Relaxed structures from a DFT study of one CH4 molecule in hydrogenated amorphous silicon nitride (SiN:H) with 20% H (modelled as Si44N62H26)

They can include metastable forms, forms that only their symmetry keeps from distorting, and reference structures, such as a clean host or a free molecule. Many lattices were held, and may come from another functional. Learned potentials proposed many of the starting structures, and made any amorphous part.

A cell of the film with one added CH4 (1 C, 30 H, 62 N and 44 Si atoms), relaxed in r2SCAN+rVV10:
137
Lattice="11.0568 -0.1076 -0.2274 -0.1073 10.9765 0.3192 -0.229 0.3193 11.3428" pbc="T T T"
Si 3.031 9.097 0.357
H 2.922 6.754 0.501
N 1.813 1.218 0.567
N 5.539 1.521 0.778
N 3.568 7.49 0.805
N 4.354 10.069 0.797
N 8.613 0.917 1.043
Si 4.71 3.003 0.984
N 6.063 4.115 1.033
N 8.844 4.021 1.086
Si 0.714 10.851 1.217
H 1.262 4.466 1.268
N 0.737 3.606 1.442
N 1.786 9.518 1.486
Si 6.959 0.972 1.596
Si 1.897 2.368 1.816
H 10.114 8.806 1.825
N 3.383 3.212 2.041
Si 10.317 3.93 1.96
N 10.966 0.168 2.144
Si 7.427 3.73 2.096
N 10.729 8.049 2.106
H 6.578 6.444 2.309
N 6.565 10.349 2.346
H 5.068 5.242 2.38
Si 9.538 1.063 2.527
Si 3.846 7.175 2.53
H 7.313 9.697 2.546
Si 4.909 9.999 2.468
N 10.637 5.37 2.799
Si 1.271 8.596 2.816
N 7.049 2.145 2.857
N 4.27 5.57 2.935
N 9.914 2.693 3.106
N 2.268 7.257 3.127
N 4.458 0.235 3.233
Si 10.131 6.947 3.209
N 4.875 8.417 3.223
N 1.951 1.515 3.33
Si 3.433 4.185 3.498
N 7.832 4.596 3.536
Si 7.225 6.183 3.609
N 8.54 7.309 3.674
Si 0.93 0.212 3.777
N 8.766 0.376 3.946
Si 3.486 1.39 4.054
H 2.244 7.03 4.116
N 1.26 9.52 4.288
H 5.025 11.022 4.319
Si 7.389 1.425 4.437
Si 9.11 3.612 4.357
N 1.941 4.515 4.387
N 4.231 2.987 4.515
Si 0.44 5.351 4.521
Si 5.624 8.248 4.839
N 6.114 6.601 4.93
N 0.229 7.036 4.889
H 1.878 3.73 5.043
N 10.292 4.467 5.29
Si 8.528 7.972 5.275
N 0.307 0.461 5.403
N 8.175 2.618 5.373
N 7.128 8.999 5.391
N 6.158 0.609 5.54
N 9.899 8.975 5.503
N 3.144 0.633 5.564
Si 0.505 8.597 5.626
Si 9.637 10.683 5.551
H 3.599 8.944 5.784
Si 4.705 3.698 6.055
H 3.777 4.828 6.144
N 4.58 8.832 6.053
N 8.392 6.516 6.253
N 6.272 4.355 6.449
Si 4.582 0.871 6.515
Si 6.715 6.057 6.498
Si 9.633 5.378 6.614
Si 7.028 10.266 6.557
Si 1.602 10.983 6.705
Si 7.565 3.285 6.824
N 8.624 10.848 6.921
N 1.436 9.175 7.086
N 4.479 2.437 7.236
N 8.726 4.29 7.569
H 0.764 5.749 7.62
N -0.154 6.168 7.733
H 10.069 1.705 7.847
N 7.372 1.934 7.841
H 3.881 5.545 7.82
Si 4.746 9.18 7.758
N 1.663 0.767 7.912
Si 8.81 0.938 7.918
H 1.218 3.336 7.972
N 6.194 6.789 8.028
N 6.426 9.705 8.059
N 4.045 10.709 8.065
H 0.759 0.999 8.312
H 9.265 3.771 8.255
N 3.694 8.03 8.538
H 9.131 8.335 8.474
Si 4.55 6.546 8.645
Si 2.005 8.57 8.741
Si 4.175 2.856 8.901
H 3.186 3.91 8.946
C 0.909 3.527 9
N 9.009 7.454 8.979
H -0.171 3.519 9.067
Si 10.477 6.57 9.092
Si 2.84 11.189 9.197
H 1.297 4.489 9.336
Si 6.849 2.248 9.437
Si 7.364 7.13 9.386
N 5.647 3.459 9.595
H 1.305 2.752 9.652
N 0.875 7.577 9.657
Si 6.987 10.201 9.675
N 3.639 1.444 9.838
N 8.556 11.122 9.782
N 6.252 0.615 10.005
N 2.342 9.778 10.044
N 8.254 2.889 10.202
N 10.114 5.315 10.25
N 7.368 5.637 10.298
N 4.638 5.994 10.262
N 6.842 8.584 10.315
Si 5.863 4.88 10.648
H 0.828 7.989 10.592
Si 8.633 4.554 10.729
Si 8.975 1.401 10.769
H 10.406 1.705 10.79
H -0.13 4.885 10.774
Si 4.814 0.75 10.926
H 4.407 6.709 10.968
H 2.171 1.622 11.077
H 3.762 3.618 11.083
H 6.911 8.444 11.325
H 10.61 10.584 11.296

A cell of the film with one added CH4 (1 C, 30 H, 62 N and 44 Si atoms), relaxed in r2SCAN+rVV10:
137
Lattice="11.0568 -0.1076 -0.2274 -0.1073 10.9765 0.3192 -0.229 0.3193 11.3428" pbc="T T T"
Si 3.035 9.092 0.369
H 2.941 6.744 0.501
N 1.814 1.231 0.564
N 5.544 1.518 0.776
N 3.574 7.487 0.814
N 4.357 10.066 0.805
N 8.62 0.908 1.039
Si 4.716 3 0.984
N 6.068 4.115 1.022
N 8.856 4.019 1.055
H 1.269 4.473 1.24
Si 0.722 10.862 1.223
N 0.751 3.614 1.433
N 1.795 9.529 1.497
Si 6.965 0.971 1.593
Si 1.906 2.377 1.816
H 10.119 8.849 1.833
Si 10.325 3.943 1.935
N 3.397 3.211 2.048
N 10.97 0.176 2.149
Si 7.434 3.733 2.068
N 10.724 8.079 2.101
H 6.566 6.471 2.297
H 5.067 5.245 2.373
N 6.565 10.353 2.354
Si 9.542 1.074 2.523
Si 3.848 7.179 2.535
Si 4.908 10.006 2.476
H 7.31 9.701 2.564
N 10.641 5.4 2.747
N 7.057 2.151 2.846
Si 1.271 8.607 2.823
N 4.274 5.573 2.935
N 9.912 2.712 3.089
N 2.271 7.268 3.132
N 4.456 0.239 3.247
Si 10.12 6.966 3.188
N 4.873 8.424 3.226
N 1.954 1.52 3.33
Si 3.437 4.19 3.499
N 7.817 4.61 3.503
Si 7.213 6.197 3.594
N 8.533 7.318 3.67
Si 0.932 0.221 3.784
N 8.77 0.39 3.944
Si 3.485 1.396 4.066
H 2.248 7.044 4.122
Si 9.087 3.634 4.325
N 1.262 9.531 4.295
H 5.025 11.027 4.33
Si 7.388 1.436 4.431
N 1.931 4.525 4.355
N 4.226 2.994 4.53
Si 0.435 5.373 4.475
Si 5.621 8.257 4.838
N 6.109 6.609 4.926
N 0.226 7.052 4.863
H 1.859 3.742 5.013
N 10.246 4.531 5.223
Si 8.52 7.987 5.27
N 0.308 0.467 5.412
N 8.176 2.635 5.358
N 7.122 9.015 5.385
N 6.154 0.625 5.545
N 9.895 8.984 5.497
Si 9.637 10.692 5.55
N 3.132 0.652 5.583
Si 0.499 8.598 5.622
H 3.592 8.939 5.782
N 4.575 8.839 6.048
Si 4.717 3.71 6.065
H 3.817 4.865 6.12
N 8.378 6.541 6.258
Si 4.574 0.885 6.532
N 6.29 4.361 6.457
Si 6.71 6.068 6.494
Si 9.627 5.41 6.58
Si 7.025 10.28 6.555
Si 1.596 10.966 6.716
Si 7.588 3.292 6.822
H 0.439 3.357 6.765
N 8.624 10.863 6.919
H 1.777 4.499 7.127
N 1.437 9.157 7.082
H 2.058 2.765 7.172
N 4.47 2.455 7.258
C 1.324 3.536 7.371
N 8.776 4.283 7.548
H 0.76 5.836 7.558
N -0.167 6.223 7.688
N 7.375 1.941 7.833
Si 4.744 9.179 7.751
N 1.638 0.699 7.947
Si 8.81 0.941 7.925
H 10.071 1.719 7.892
H 3.903 5.512 7.851
N 6.2 6.792 8.028
N 6.423 9.708 8.051
N 4.039 10.706 8.07
H 9.373 3.77 8.192
H 0.748 0.997 8.334
H 1.058 3.513 8.43
N 3.697 8.018 8.524
H 9.179 8.354 8.601
Si 4.561 6.541 8.652
Si 2.009 8.549 8.743
Si 4.145 2.859 8.93
H 3.108 3.875 9.049
N 9.033 7.438 9.031
Si 10.495 6.534 9.073
Si 2.836 11.165 9.216
Si 6.828 2.242 9.424
Si 7.376 7.12 9.387
N 5.63 3.46 9.594
N 0.895 7.534 9.653
Si 6.98 10.195 9.668
N 3.627 1.431 9.845
N 8.549 11.109 9.778
N 6.239 0.609 9.994
N 10.156 5.193 10.144
N 2.354 9.746 10.056
N 8.227 2.864 10.201
N 7.388 5.614 10.277
N 4.66 6.004 10.272
N 6.846 8.578 10.309
H -0.09 4.737 10.632
Si 5.875 4.876 10.643
H 0.867 7.915 10.601
Si 8.649 4.514 10.69
Si 8.966 1.389 10.76
H 10.397 1.713 10.754
Si 4.808 0.745 10.93
H 2.071 1.701 11.02
H 4.435 6.718 10.979
H 3.759 3.613 11.09
H 6.93 8.444 11.319
H 10.617 10.598 11.301

A cell of the film with one added CH4 (1 C, 30 H, 62 N and 44 Si atoms), relaxed in r2SCAN+rVV10:
137
Lattice="11.0568 -0.1076 -0.2274 -0.1073 10.9765 0.3192 -0.229 0.3193 11.3428" pbc="T T T"
H 10.648 10.461 0.172
Si 3.032 9.186 0.358
H 3.053 6.801 0.477
N 1.769 1.33 0.58
N 5.544 1.619 0.781
N 3.598 7.595 0.822
N 4.331 10.173 0.828
Si 4.726 3.105 0.99
N 6.088 4.207 1.032
N 8.631 1.013 1.057
N 8.88 4.106 1.075
H 1.296 4.599 1.328
Si 0.68 10.972 1.284
N 0.777 3.729 1.46
N 1.753 9.619 1.453
Si 6.969 1.071 1.596
Si 1.914 2.475 1.828
H 10.126 8.898 1.803
Si 10.342 4.029 1.959
N 3.409 3.302 2.059
Si 7.454 3.824 2.086
N 10.741 8.15 2.107
N 10.972 0.27 2.217
H 6.598 6.552 2.3
N 6.579 10.445 2.337
H 5.091 5.346 2.392
Si 3.867 7.279 2.542
H 7.327 9.788 2.516
Si 4.923 10.099 2.478
Si 9.543 1.162 2.551
N 10.658 5.476 2.787
Si 1.28 8.703 2.809
N 7.066 2.243 2.858
N 4.287 5.671 2.941
N 9.927 2.793 3.104
N 2.287 7.371 3.129
N 4.486 0.338 3.241
Si 10.149 7.047 3.206
N 4.899 8.517 3.228
N 1.974 1.613 3.337
Si 3.456 4.284 3.509
N 7.855 4.702 3.519
Si 7.25 6.29 3.597
N 8.56 7.422 3.664
Si 0.955 0.319 3.816
H 5.145 0.137 4.018
N 8.778 0.48 3.973
Si 3.513 1.495 4.055
H 2.258 7.158 4.122
Si 9.119 3.709 4.346
N 1.285 9.621 4.291
Si 7.395 1.53 4.444
N 1.959 4.614 4.386
N 4.252 3.091 4.529
Si 0.458 5.449 4.51
Si 5.661 8.355 4.834
N 6.15 6.709 4.925
N 0.243 7.135 4.887
H 1.885 3.825 5.037
N 10.311 4.55 5.261
Si 8.561 8.075 5.271
N 0.337 0.552 5.439
N 8.179 2.729 5.37
N 7.163 9.104 5.398
N 6.171 0.717 5.546
N 9.93 9.077 5.533
N 3.166 0.73 5.558
Si 0.539 8.692 5.627
Si 9.659 10.79 5.579
H 3.63 9.053 5.759
N 4.612 8.952 6.03
Si 4.709 3.81 6.071
H 3.786 4.946 6.141
N 8.439 6.605 6.23
N 6.282 4.468 6.443
Si 4.588 0.987 6.524
Si 6.76 6.157 6.485
Si 9.667 5.449 6.59
Si 7.05 10.379 6.559
Si 1.644 11.072 6.722
Si 7.568 3.4 6.819
N 8.64 10.972 6.944
N 1.505 9.235 7.083
N 4.456 2.553 7.252
H 0.854 5.746 7.509
N 8.758 4.373 7.557
N -0.063 6.144 7.685
Si 4.777 9.29 7.73
N 7.331 2.06 7.826
N 1.709 0.888 7.912
Si 8.775 1.088 7.926
H 10.043 1.861 7.906
H 4.001 5.572 7.867
N 6.285 6.872 8.026
N 6.437 9.811 8.05
N 4.05 10.803 8.055
H 0.845 1.297 8.249
H 9.331 3.851 8.214
H 9.249 8.129 8.297
H 10.778 9.448 8.447
N 3.79 8.094 8.495
Si 4.647 6.623 8.647
Si 2.109 8.563 8.72
Si 2.96 0.28 8.887
Si 4.088 2.954 8.917
N 9.131 7.339 8.933
H 2.972 3.916 8.958
Si 10.627 6.472 9.068
Si 6.782 2.328 9.427
Si 7.469 7.17 9.366
N 8.54 0.356 9.474
C 10.619 9.763 9.478
N 5.58 3.563 9.589
N 1.127 7.36 9.587
Si 6.963 10.308 9.668
H 9.61 9.559 9.782
H -0.243 10.935 9.777
N 3.591 1.531 9.862
N 6.166 0.69 9.982
N 2.434 9.795 10.017
N 8.157 2.98 10.23
N 10.212 5.194 10.176
N 7.416 5.704 10.303
N 4.704 6.119 10.279
N 6.996 8.665 10.279
H 0.221 9.353 10.378
H 1.274 7.54 10.582
H 10.367 1.87 10.696
Si 8.66 4.595 10.71
H -0.071 4.724 10.739
Si 5.895 4.965 10.65
Si 8.939 1.528 10.77
Si 4.772 0.849 10.946
H 2.021 1.78 11.03
H 4.544 6.867 10.965
H 3.758 3.732 11.104
H 7.13 8.532 11.284

A cell of the film with one added CH4 (1 C, 30 H, 62 N and 44 Si atoms), relaxed in r2SCAN+rVV10:
137
Lattice="11.0568 -0.1076 -0.2274 -0.1073 10.9765 0.3192 -0.229 0.3193 11.3428" pbc="T T T"
Si 3.009 9.011 0.366
H 2.899 6.668 0.51
N 1.795 1.128 0.58
N 5.517 1.434 0.788
N 3.546 7.403 0.815
N 4.333 9.981 0.806
Si 4.688 2.915 0.994
N 6.041 4.028 1.042
N 8.592 0.829 1.054
N 8.822 3.934 1.096
Si 0.693 10.764 1.227
H 1.241 4.375 1.273
N 0.715 3.517 1.451
N 1.765 9.429 1.496
Si 6.937 0.885 1.606
Si 1.876 2.28 1.826
H 10.093 8.718 1.835
Si 10.296 3.843 1.97
N 3.362 3.125 2.051
Si 7.405 3.642 2.106
N 10.708 7.961 2.117
N 10.945 0.081 2.154
H 6.558 6.357 2.319
H 5.046 5.154 2.39
N 6.544 10.261 2.354
Si 9.517 0.975 2.537
Si 3.825 7.088 2.539
Si 4.888 9.911 2.477
H 7.292 9.61 2.555
N 10.618 5.282 2.809
Si 1.25 8.509 2.825
N 7.028 2.057 2.867
N 4.248 5.482 2.945
N 9.893 2.606 3.116
N 2.247 7.17 3.138
N 4.438 0.148 3.242
Si 10.111 6.859 3.219
N 4.854 8.329 3.233
N 1.93 1.428 3.341
Si 3.412 4.097 3.509
N 7.812 4.508 3.546
Si 7.205 6.095 3.619
N 8.521 7.22 3.685
Si 0.91 0.125 3.787
N 8.746 0.288 3.956
Si 3.467 1.302 4.063
H 2.224 6.945 4.127
N 1.24 9.432 4.298
H 5.004 10.934 4.328
Si 7.368 1.337 4.447
Si 9.09 3.524 4.367
N 1.92 4.423 4.399
N 4.213 2.899 4.524
Si 0.421 5.262 4.532
Si 5.603 8.16 4.849
N 6.093 6.513 4.94
N 0.21 6.948 4.901
H 1.854 3.633 5.051
N 10.273 4.38 5.3
Si 8.507 7.884 5.285
N 0.286 0.374 5.412
N 8.155 2.53 5.384
N 7.107 8.91 5.402
N 6.139 0.521 5.55
N 9.879 8.887 5.513
N 3.125 0.545 5.572
Si 0.484 8.51 5.636
Si 9.617 10.595 5.561
H 3.578 8.856 5.795
Si 4.687 3.61 6.065
N 4.559 8.743 6.064
H 3.762 4.743 6.151
N 8.371 6.428 6.265
Si 4.563 0.783 6.524
N 6.254 4.268 6.461
Si 6.693 5.971 6.509
Si 9.614 5.291 6.624
Si 7.008 10.178 6.567
Si 1.583 10.897 6.713
Si 7.548 3.197 6.835
N 8.604 10.76 6.932
N 1.415 9.09 7.096
N 4.461 2.349 7.244
N 8.713 4.198 7.581
H 0.744 5.66 7.638
N -0.175 6.078 7.747
H 3.856 5.459 7.829
Si 4.726 9.092 7.768
N 1.646 0.688 7.917
Si 8.79 0.85 7.929
H 10.049 1.617 7.856
N 7.352 1.847 7.851
H 1.109 3.289 7.999
N 6.17 6.703 8.038
N 6.407 9.617 8.069
N 4.026 10.623 8.074
H 9.278 3.665 8.235
H 0.739 0.908 8.32
N 3.672 7.945 8.549
H 9.101 8.244 8.466
Si 4.525 6.459 8.655
Si 1.982 8.485 8.751
Si 4.155 2.769 8.908
H 3.163 3.821 8.949
N 8.984 7.37 8.984
C 0.88 3.426 9.057
Si 10.453 6.488 9.102
H -0.191 3.381 9.219
Si 2.82 11.104 9.204
Si 6.829 2.163 9.446
H 1.269 4.384 9.404
Si 7.34 7.045 9.396
H 1.35 2.637 9.636
N 5.626 3.373 9.605
N 0.851 7.494 9.668
Si 6.966 10.114 9.685
N 3.618 1.358 9.846
N 8.536 11.035 9.793
N 6.231 0.529 10.015
N 2.32 9.694 10.053
N 8.234 2.803 10.213
N 10.088 5.243 10.269
N 7.344 5.551 10.308
N 4.614 5.906 10.272
N 6.819 8.498 10.326
H 0.804 7.908 10.602
Si 8.61 4.47 10.738
Si 5.84 4.793 10.658
Si 8.953 1.315 10.78
H 10.385 1.616 10.805
H -0.154 4.823 10.803
Si 4.793 0.663 10.935
H 4.382 6.621 10.977
H 2.15 1.534 11.088
H 3.74 3.53 11.092
H 6.882 8.357 11.336
H 10.589 10.497 11.306

A cell of the film with one added CH4 (1 C, 30 H, 62 N and 44 Si atoms), relaxed in r2SCAN+rVV10:
137
Lattice="10.9457 0.0126 0.1342 0.0137 10.8447 -0.291 0.1327 -0.2902 11.6509" pbc="T T T"
N 7.653 4.159 0.014
Si 2.072 7.416 -0.017
N 9.904 9.193 0.002
Si 4.763 0.767 0.103
N 3.578 6.467 0.223
N 4.518 4.024 0.298
N 9.466 6.434 0.381
N 6.535 6.561 0.439
H 1.925 2.74 0.548
N 0.951 3.086 0.504
Si 6.147 3.343 0.583
H 8.003 10.824 0.678
Si 7.966 5.654 0.842
Si 0.06 1.692 1.035
Si 10.172 7.88 1.113
N 5.051 8.72 1.231
N 1.17 0.348 1.281
N 0.972 7.559 1.302
Si 3.826 5.249 1.424
H 1.777 4.192 1.615
N 4.667 0.6 1.813
Si 5.874 7.34 1.837
H 3.218 2.645 1.971
N 2.418 4.757 2.205
H 9.418 8.039 2.348
Si 4.437 9.934 2.316
H 9.051 2.1 2.408
N 5.857 3.21 2.366
H 7.483 8.804 2.43
N 7.755 5.294 2.533
N 5.041 5.915 2.537
N 10.055 2.062 2.598
Si 4.427 2.152 2.597
N 2.799 9.527 2.625
Si 1.5 10.66 2.574
Si 1.628 8.192 2.786
H 8.586 4.965 3.023
N 6.945 8.111 2.964
N 0.422 9.4 3.087
Si 6.212 4.754 3.165
H 0.194 5.118 3.526
Si 1.679 5.157 3.67
N 1.25 1.202 3.838
N 2.093 6.889 3.834
N 5.2 10.129 3.873
Si 10.466 1.483 4.182
N 3.969 1.844 4.236
H 9.282 7.564 4.181
N 9.294 0.171 4.445
Si 6.235 8.843 4.353
H 4.796 7.042 4.525
Si 10.334 9.637 4.506
H 2.479 7.217 4.714
Si 2.338 2.135 4.867
N 2.032 3.895 4.89
N 6.233 4.692 4.918
N 9.586 8.183 4.932
Si 5.151 0.832 4.988
N 6.709 1.568 5.005
N 5.516 7.462 5.127
Si 7.914 0.351 5.518
H 8.847 4.329 5.495
N 7.305 9.562 5.461
Si 6.758 3.204 5.715
H 1.412 4.035 5.695
N 10.658 2.05 5.83
N 0.231 10.084 5.79
N 8.412 3.497 5.873
Si 6.349 6.192 5.946
H 0.29 7.442 5.855
H 3.065 9.679 5.931
Si 8.408 8.361 6.158
H 1.927 7.961 6.383
N 2.108 1.325 6.473
H 1.423 6.243 6.46
H 0.295 9.359 6.495
N 4.719 0.817 6.622
N 7.913 6.756 6.556
C 1.097 7.276 6.562
Si 0.47 0.804 6.692
Si 9.348 2.451 6.821
H 5.207 8.851 6.856
Si 3.222 0.104 6.956
N 8.433 0.945 7.063
H 9.942 5.253 7.058
N 6.079 3.189 7.345
H 3.096 6.214 7.389
N 5.625 5.926 7.464
H 0.758 7.424 7.587
N 8.951 9.063 7.609
Si 8.88 5.921 7.847
Si 5.25 1.819 7.944
N 5.169 8.713 7.862
H 9.877 3.073 8.024
H 1.085 5.132 8.166
Si 9.01 -0.131 8.334
N 10.602 0.543 8.396
Si 6.264 4.625 8.356
N 3.207 6.52 8.358
Si 4.82 7.142 8.436
H 8.507 8.595 8.403
H 7.778 2.409 8.519
N 3.334 -0.123 8.659
N 6.072 0.59 8.814
N 7.93 4.844 8.812
Si 5 10.129 8.798
H 10.177 7.617 8.934
N 4.1 2.432 9.129
N 9.683 6.754 9.139
Si 2.007 5.65 9.193
H 1.542 9.584 9.2
N 8.016 2.323 9.501
Si 2.943 1.269 9.609
N 1.357 1.932 9.608
N 8.357 10.55 9.719
Si 0.233 0.68 9.842
N 5.361 4.723 9.792
N 1.078 10.079 9.961
Si 7.155 0.977 10.076
Si 8.595 3.775 10.097
N 5.211 7.374 10.083
N 2.423 4.285 10.173
Si 4.063 3.73 10.25
N 10.36 4.176 10.269
N 1.109 6.558 10.38
Si 0.979 3.353 10.502
Si 10.411 5.937 10.498
N 5.273 9.94 10.508
Si 5.342 5.974 10.989
H 10.855 8.976 11.022
N 3.273 0.758 11.223
Si 4.653 8.534 11.217
N 2.922 8.692 11.297
Si 2.176 10.255 11.287
Si 9.152 10.341 11.27
N 10.21 0.908 11.436
N 6.243 1.518 11.458

A cell of the film with one added CH4 (1 C, 30 H, 62 N and 44 Si atoms), relaxed in r2SCAN+rVV10:
137
Lattice="10.9457 0.0126 0.1342 0.0137 10.8447 -0.291 0.1327 -0.2902 11.6509" pbc="T T T"
N 7.651 4.187 0.049
Si 2.07 7.445 0.018
N 9.901 9.221 0.036
Si 4.76 0.796 0.137
N 4.516 4.053 0.332
N 3.576 6.496 0.257
N 9.463 6.462 0.414
N 0.948 3.114 0.539
N 6.532 6.59 0.474
H 1.922 2.767 0.583
Si 6.145 3.372 0.618
Si 7.963 5.683 0.876
H 7.987 0.008 1.004
Si 0.057 1.72 1.069
Si 10.168 7.908 1.146
N 1.167 0.376 1.315
N 0.969 7.589 1.335
N 5.049 8.75 1.265
Si 3.823 5.278 1.458
H 1.772 4.224 1.646
N 4.662 0.629 1.847
Si 5.871 7.369 1.872
H 3.215 2.676 2.008
N 2.413 4.788 2.237
H 9.048 2.126 2.442
N 5.855 3.239 2.401
H 9.415 8.067 2.382
Si 4.434 9.962 2.35
H 7.479 8.833 2.464
N 10.053 2.09 2.632
Si 4.425 2.181 2.632
N 7.753 5.324 2.567
N 5.038 5.944 2.571
Si 1.497 10.687 2.609
N 2.796 9.554 2.659
Si 1.624 8.22 2.821
N 6.943 8.14 2.998
H 8.584 4.989 3.054
N 0.42 9.429 3.122
Si 6.21 4.784 3.199
H 0.188 5.143 3.557
Si 1.673 5.185 3.703
N 1.247 1.229 3.873
N 2.086 6.915 3.87
N 5.197 10.157 3.907
Si 10.463 1.511 4.216
H 9.283 7.593 4.217
N 3.967 1.873 4.271
Si 6.232 8.872 4.388
N 9.292 0.199 4.479
Si 10.332 9.666 4.54
H 4.788 7.076 4.565
H 2.45 7.245 4.759
Si 2.335 2.164 4.901
N 2.027 3.923 4.922
Si 5.148 0.861 5.022
N 6.707 1.597 5.039
N 6.232 4.722 4.952
N 9.585 8.211 4.968
N 5.514 7.492 5.162
H 8.847 4.354 5.524
N 7.304 9.591 5.494
Si 7.911 0.38 5.552
Si 6.755 3.233 5.75
H 1.413 4.066 5.732
N 0.231 10.112 5.825
N 10.654 2.079 5.863
N 8.409 3.527 5.911
H 0.299 7.484 5.891
Si 6.347 6.222 5.98
H 3.063 9.708 5.965
Si 8.405 8.389 6.193
H 1.948 7.974 6.412
N 2.105 1.355 6.507
H 1.399 6.271 6.525
H 0.277 9.393 6.537
N 7.91 6.785 6.59
C 1.1 7.314 6.602
Si 0.468 0.833 6.725
N 4.717 0.846 6.656
Si 9.345 2.481 6.855
H 5.2 8.879 6.889
Si 3.219 0.134 6.99
N 8.429 0.974 7.098
H 9.94 5.28 7.09
N 6.076 3.219 7.379
H 3.099 6.232 7.425
N 5.622 5.955 7.498
H 0.765 7.495 7.623
N 8.949 9.092 7.643
Si 8.878 5.949 7.88
N 5.165 8.741 7.896
Si 5.248 1.849 7.978
H 9.877 3.1 8.06
H 1.082 5.159 8.202
Si 9.007 -0.101 8.368
N 10.6 0.57 8.43
Si 6.262 4.654 8.391
N 3.206 6.544 8.392
H 8.51 8.623 8.438
Si 4.817 7.171 8.47
H 7.779 2.434 8.553
N 3.331 -0.094 8.693
N 6.069 0.619 8.848
N 7.928 4.873 8.847
Si 4.996 10.158 8.832
H 10.181 7.643 8.965
N 4.098 2.46 9.164
Si 2.004 5.677 9.229
N 9.683 6.782 9.171
H 1.541 9.615 9.233
N 8.013 2.352 9.536
Si 2.94 1.298 9.643
N 1.353 1.96 9.641
N 5.359 4.751 9.827
N 8.354 10.579 9.753
Si 0.23 0.709 9.876
N 1.075 10.107 9.994
Si 7.152 1.005 10.111
Si 8.592 3.804 10.132
N 5.21 7.404 10.117
N 2.421 4.313 10.21
Si 4.06 3.759 10.285
N 10.357 4.204 10.305
N 1.106 6.587 10.415
Si 0.976 3.381 10.537
Si 10.409 5.965 10.531
N 5.27 9.969 10.542
Si 5.339 6.003 11.023
H 10.851 9.002 11.055
N 3.27 0.787 11.257
Si 4.651 8.563 11.251
N 2.92 8.72 11.33
Si 2.173 10.283 11.321
Si 9.149 10.369 11.304
N 10.207 0.936 11.47
N 6.241 1.546 11.493

A cell of the film with one added CH4 (1 C, 30 H, 62 N and 44 Si atoms), relaxed in r2SCAN+rVV10:
137
Lattice="10.9457 0.0126 0.1342 0.0137 10.8447 -0.291 0.1327 -0.2902 11.6509" pbc="T T T"
Si 2.035 7.408 -0.054
Si 4.744 0.764 0.087
N 3.524 6.462 0.199
N 9.395 6.551 0.242
N 4.471 4.051 0.25
N 6.473 6.559 0.351
H 1.969 2.779 0.533
N 0.988 3.101 0.475
Si 6.093 3.367 0.54
Si 7.923 5.685 0.76
N 9.332 9.441 0.934
H 7.868 0.56 0.995
Si 0.105 1.715 1.062
N 5.026 8.702 1.185
N 1.187 0.346 1.316
N 0.931 7.567 1.264
Si 10.083 7.849 1.267
Si 3.777 5.252 1.399
H 1.719 4.25 1.605
N 4.642 0.582 1.797
Si 5.838 7.311 1.776
H 9.218 9.87 1.863
H 3.207 2.66 1.976
N 2.37 4.792 2.211
N 5.837 3.212 2.317
H 7.501 8.713 2.335
Si 4.418 9.9 2.282
H 9.152 2.319 2.453
N 7.741 5.277 2.452
N 5.001 5.902 2.493
Si 4.417 2.138 2.583
N 10.126 2.072 2.648
H 9.571 7.485 2.592
N 2.786 9.461 2.615
Si 1.497 10.605 2.596
Si 1.6 8.136 2.786
N 6.944 8.051 2.891
Si 6.192 4.748 3.11
H 8.383 5.692 3.119
N 0.412 9.342 3.127
H 0.144 4.986 3.538
Si 1.624 5.102 3.698
N 5.198 10.081 3.826
N 1.266 1.123 3.89
N 1.939 6.849 3.928
Si 10.494 1.435 4.218
N 3.974 1.814 4.224
Si 6.243 8.793 4.277
N 9.348 0.1 4.482
H 9.624 7.379 4.457
H 4.677 7.094 4.577
Si 10.407 9.585 4.612
Si 5.153 0.777 4.949
Si 2.349 2.091 4.891
N 2.028 3.845 4.902
N 6.226 4.657 4.858
H 2.006 7.222 4.877
N 6.711 1.512 4.952
N 5.504 7.443 5.075
N 9.725 8.127 5.136
H 8.873 4.132 5.28
N 7.332 9.503 5.367
Si 7.919 0.302 5.498
Si 6.74 3.157 5.657
H 1.446 3.996 5.735
N 8.393 3.439 5.841
N 10.655 2.002 5.869
Si 6.31 6.157 5.883
H 3.058 9.622 5.917
N 0.33 10.037 5.877
Si 8.374 8.32 6.168
N 2.118 1.299 6.505
N 7.884 6.691 6.466
N 4.724 0.759 6.583
H 0.284 9.323 6.597
Si 0.474 0.783 6.759
Si 9.313 2.402 6.817
H 9.896 5.122 6.794
H 5.344 8.886 6.826
Si 3.227 0.047 6.94
N 8.395 0.907 7.055
H 2.958 6.373 7.221
N 6.055 3.163 7.288
N 5.569 5.907 7.402
N 8.713 9.088 7.637
Si 8.887 5.768 7.668
N 5.216 8.716 7.82
Si 5.225 1.788 7.899
H 9.823 3.048 8.018
H 1.097 5.18 8.008
N 3.107 6.637 8.2
Si 6.228 4.614 8.294
Si 4.77 7.155 8.343
Si 8.898 -0.127 8.398
N 10.524 0.51 8.442
H 8.396 8.533 8.427
H 7.692 2.442 8.491
H 10.602 7.095 8.466
N 3.356 -0.157 8.639
N 7.905 4.832 8.746
N 6.069 0.582 8.784
Si 5.01 10.117 8.775
N 9.871 6.509 8.86
N 4.075 2.387 9.086
Si 2.009 5.65 9.076
H 10.288 8.865 9.074
H 1.552 9.592 9.231
N 7.972 2.329 9.459
Si 2.908 1.222 9.589
N 1.335 1.956 9.555
N 5.324 4.705 9.728
Si 0.217 0.713 9.858
N 1.216 10.229 9.942
N 5.096 7.348 10.013
N 8.264 -0.233 10.127
Si 7.093 1.013 10.075
Si 8.566 3.77 10.06
N 2.423 4.286 10.061
C 10.099 8.695 10.121
Si 4.041 3.698 10.185
N 10.333 4.135 10.29
N 1.125 6.479 10.332
H 9.108 8.301 10.299
Si 10.42 5.892 10.415
Si 0.983 3.36 10.465
H 10.898 8.074 10.495
N 5.252 9.931 10.491
H 10.38 9.599 10.631
Si 5.264 5.953 10.931
N 3.274 0.789 11.226
Si 4.612 8.522 11.174
N 2.887 8.691 11.284
Si 2.199 10.281 11.312
N 6.165 1.558 11.418
N 10.235 0.927 11.481
Si 9.02 10.509 11.45
N 7.741 3.885 11.616
